Relaxed structures: GaAs0.1875P0.8125/GaAs on GaP0.875Sb0.125(110)

Each layer is strained to the substrate's lattice, and an alloy is one quasirandom cell.

Bulk GaAs0.1875P0.8125, strained in its (110) plane (3 As, 16 Ga and 13 P atoms), relaxed in r2SCAN+rVV10:
32
Lattice="7.805 0 0 0 11.038 0 0 0 7.7107" pbc="T T T"
P 5.837 4.146 0.949
Ga 7.762 5.516 0.92
P 1.966 9.662 0.95
P 5.84 9.662 0.949
Ga 0 10.997 0.921
Ga 3.903 0.005 0.956
As 1.964 4.143 0.95
Ga 3.942 5.563 0.956
P 3.911 1.374 2.898
As 7.798 1.372 2.897
Ga 1.993 2.754 2.936
Ga 5.813 2.791 2.892
P 3.91 6.916 2.9
As 7.799 6.913 2.899
Ga 1.993 8.31 2.892
Ga 5.814 8.319 2.898
P 1.966 4.142 4.836
P 5.84 4.143 4.833
Ga 3.905 5.524 4.828
P 1.966 9.664 4.833
P 5.84 9.662 4.833
Ga 3.912 11.035 4.828
Ga 7.804 5.478 4.862
Ga 7.797 10.988 4.862
P 3.91 1.372 6.741
P 7.796 1.373 6.74
Ga 1.961 2.706 6.705
Ga 5.842 2.747 6.745
P 3.909 6.914 6.739
P 7.798 6.915 6.738
Ga 1.962 8.266 6.746
Ga 5.843 8.273 6.739

Bulk GaAs, strained in its (110) plane (GaAs), relaxed in r2SCAN+rVV10:
{"group": "Imm2", "cell": {"a": 3.903, "b": 4.051, "c": 5.519}, "sites": [["As", "2b", 0, 0.5, 0.2471], ["Ga", "2a", 0, 0, 0.0029]]}

A superlattice of the two layers (38 As, 64 Ga and 26 P atoms), relaxed in r2SCAN:
128
Lattice="7.805 0 0 0 11.038 0 0 0 31.6251" pbc="T T T"
Ga 7.757 5.487 0.945
Ga -0.001 10.968 0.946
As 1.967 4.139 0.955
P 5.833 4.137 0.966
Ga 3.945 5.544 0.988
P 1.967 9.658 0.967
P 5.836 9.658 0.965
Ga 3.902 11.023 0.988
P 3.91 1.365 2.915
As 7.797 1.364 2.905
Ga 1.993 2.739 2.937
Ga 5.811 2.775 2.899
P 3.91 6.906 2.917
As 7.798 6.904 2.908
Ga 1.993 8.293 2.898
Ga 5.812 8.304 2.904
P 1.966 4.132 4.839
P 5.84 4.133 4.838
Ga 3.906 5.514 4.841
P 1.965 9.653 4.837
P 5.84 9.653 4.838
Ga 3.911 11.025 4.84
Ga 7.803 5.468 4.871
Ga 7.798 10.98 4.87
Ga 1.962 2.699 6.715
P 3.909 6.906 6.75
P 7.799 6.904 6.749
Ga 5.845 8.265 6.746
P 3.911 1.364 6.752
P 7.798 1.363 6.751
Ga 5.845 2.738 6.751
Ga 1.961 8.258 6.75
Ga 7.764 5.508 8.645
Ga 0.002 10.988 8.644
As 1.967 4.134 8.674
P 5.84 4.136 8.665
Ga 3.945 5.555 8.677
P 1.967 9.653 8.664
P 5.842 9.653 8.666
Ga 3.904 11.032 8.675
P 3.913 1.36 10.621
As 7.798 1.358 10.627
Ga 5.813 2.777 10.605
P 3.913 6.908 10.621
As 7.8 6.904 10.628
Ga 1.995 8.3 10.604
Ga 5.815 8.313 10.616
Ga 1.995 2.739 10.66
P 5.839 4.131 12.539
Ga 3.907 5.511 12.546
P 1.969 9.652 12.541
P 1.97 4.132 12.559
Ga 0 5.456 12.587
P 5.84 9.65 12.556
Ga 3.91 11.024 12.556
Ga 7.802 10.971 12.596
Ga 1.958 2.714 14.441
Ga 5.85 2.717 14.429
Ga 1.957 8.231 14.427
Ga 5.85 8.226 14.435
P 0.002 1.376 14.464
P 3.904 1.376 14.461
P 0.002 6.89 14.462
P 3.902 6.89 14.46
Ga 0.001 0.047 16.406
Ga 3.903 0.038 16.4
As 1.949 4.132 16.426
As 5.857 4.134 16.419
Ga 0.002 5.565 16.406
Ga 3.901 5.556 16.4
As 1.949 9.651 16.416
As 5.857 9.651 16.419
As 0 1.375 18.448
As 3.902 1.374 18.44
As 0 6.895 18.447
As 3.903 6.894 18.439
Ga 1.951 2.793 18.455
Ga 5.854 2.792 18.451
Ga 1.951 8.312 18.451
Ga 5.854 8.312 18.452
Ga 0 0.025 20.473
Ga 3.902 0.026 20.47
As 1.951 4.135 20.481
As 5.853 4.134 20.48
Ga 0 5.545 20.473
Ga 3.902 5.547 20.47
As 1.951 9.653 20.48
As 5.853 9.653 20.479
As 3.902 1.371 22.499
As 7.804 1.371 22.499
Ga 1.951 2.781 22.501
Ga 5.853 2.782 22.505
As 3.902 6.891 22.499
As 7.804 6.892 22.499
Ga 1.951 8.302 22.506
Ga 5.853 8.302 22.504
Ga 3.902 0.023 24.526
Ga 7.804 0.022 24.523
As 1.951 4.133 24.523
As 5.852 4.131 24.533
Ga 3.902 5.543 24.525
Ga 7.804 5.541 24.522
As 1.951 9.649 24.534
As 5.852 9.649 24.531
As 0 1.377 26.543
Ga 1.95 2.788 26.548
As -0.001 6.891 26.545
As 3.9 1.375 26.55
Ga 5.852 2.786 26.563
As 3.901 6.889 26.553
Ga 1.95 8.303 26.564
Ga 5.852 8.299 26.556
Ga 3.905 0.024 28.571
Ga 7.8 0.033 28.565
As 1.947 4.134 28.575
As 5.855 4.134 28.597
Ga 3.902 5.547 28.582
Ga 7.803 5.557 28.575
As 1.947 9.653 28.595
As 5.855 9.652 28.579
As 3.911 1.36 30.601
As 7.794 1.363 30.597
Ga 1.955 2.765 30.587
Ga 5.847 2.803 30.643
As 3.909 6.909 30.602
As 7.796 6.911 30.598
Ga 1.955 8.327 30.646
Ga 5.847 8.34 30.632
